Relaxed crystal structures

PbBiCrTiO6 (R3), relaxed in r2SCAN+U:
{"group": "R3", "cell": {"a": 5.536, "c": 13.713}, "sites": [["Bi", "3a", 0, 0, 0.002], ["Pb", "3a", 0, 0, 0.4855], ["Cr", "3a", 0, 0, 0.2252], ["Ti", "3a", 0, 0, 0.7212], ["O", "9b", 0.4435, 0.0065, 0.9692], ["O", "9b", 0.9877, 0.5335, 0.463]]}

Pb2CrOsO6 (R-3), relaxed in r2SCAN+U:
{"group": "R-3", "cell": {"a": 5.579, "c": 13.559}, "sites": [["Pb", "6c", 0, 0, 0.2496], ["Cr", "3a", 0, 0, 0], ["Os", "3b", 0, 0, 0.5], ["O", "18f", 0.0019, 0.4639, 0.2495]]}

Bi2CrRhO6 (R3), relaxed in r2SCAN+U:
{"group": "R3", "cell": {"a": 5.601, "c": 13.482}, "sites": [["Bi", "3a", 0, 0, 0], ["Bi", "3a", 0, 0, 0.499], ["Cr", "3a", 0, 0, 0.2261], ["Rh", "3a", 0, 0, 0.7245], ["O", "9b", 0.4306, 0.0157, 0.963], ["O", "9b", 0.9711, 0.5652, 0.4636]]}

Bi2CoCrO6 (R3), relaxed in r2SCAN+U:
{"group": "R3", "cell": {"a": 5.472, "c": 13.388}, "sites": [["Bi", "3a", 0, 0, 0], ["Bi", "3a", 0, 0, 0.499], ["Cr", "3a", 0, 0, 0.226], ["Co", "3a", 0, 0, 0.7231], ["O", "9b", 0.446, 0.0205, 0.9653], ["O", "9b", 0.9874, 0.5577, 0.4635]]}

Bi4Cr3RhO12 (R3), relaxed in r2SCAN+U:
{"group": "R3", "cell": {"a": 5.558, "c": 27.13}, "sites": [["Bi", "3a", 0, 0, 0], ["Bi", "3a", 0, 0, 0.2491], ["Bi", "3a", 0, 0, 0.5], ["Bi", "3a", 0, 0, 0.75], ["Cr", "3a", 0, 0, 0.1125], ["Rh", "3a", 0, 0, 0.3611], ["Cr", "3a", 0, 0, 0.6111], ["Cr", "3a", 0, 0, 0.8615], ["O", "9b", 0.5667, 0.9839, 0.98], ["O", "9b", 0.0267, 0.4358, 0.7314], ["O", "9b", 0.5598, 0.983, 0.4818], ["O", "9b", 0.0184, 0.4413, 0.2309]]}

BiCrO3 (C2/c), relaxed in r2SCAN+U:
{"group": "C2/c", "cell": {"a": 9.491, "b": 5.506, "c": 9.626, "beta": 108.7}, "sites": [["Bi", "8f", 0.1333, 0.2098, 0.1308], ["Cr", "4e", 0, 0.2391, 0.75], ["Cr", "4d", 0.25, 0.25, 0.5], ["O", "8f", 0.0861, 0.1968, 0.5863], ["O", "8f", 0.1543, 0.5281, 0.3668], ["O", "8f", 0.3551, 0.5238, 0.158]]}

BiCrO3 (P-1), relaxed in r2SCAN+U:
{"group": "P-1", "cell": {"a": 5.028, "b": 5.967, "c": 9.591, "alpha": 105.25, "beta": 99.49, "gamma": 89.95}, "sites": [["Bi", "2i", 0.0589, 0.2543, 0.1678], ["Bi", "2i", 0.4554, 0.2473, 0.8313], ["Cr", "2i", 0.2408, 0.1198, 0.4933], ["Cr", "2i", 0.2518, 0.6252, 0.504], ["O", "2i", 0.1182, 0.4171, 0.6104], ["O", "2i", 0.13, 0.9221, 0.6154], ["O", "2i", 0.3441, 0.418, 0.0833], ["O", "2i", 0.2049, -0.0817, 0.0854], ["O", "2i", 0.3644, 0.3229, 0.3797], ["O", "2i", 0.388, 0.8211, 0.3848]]}
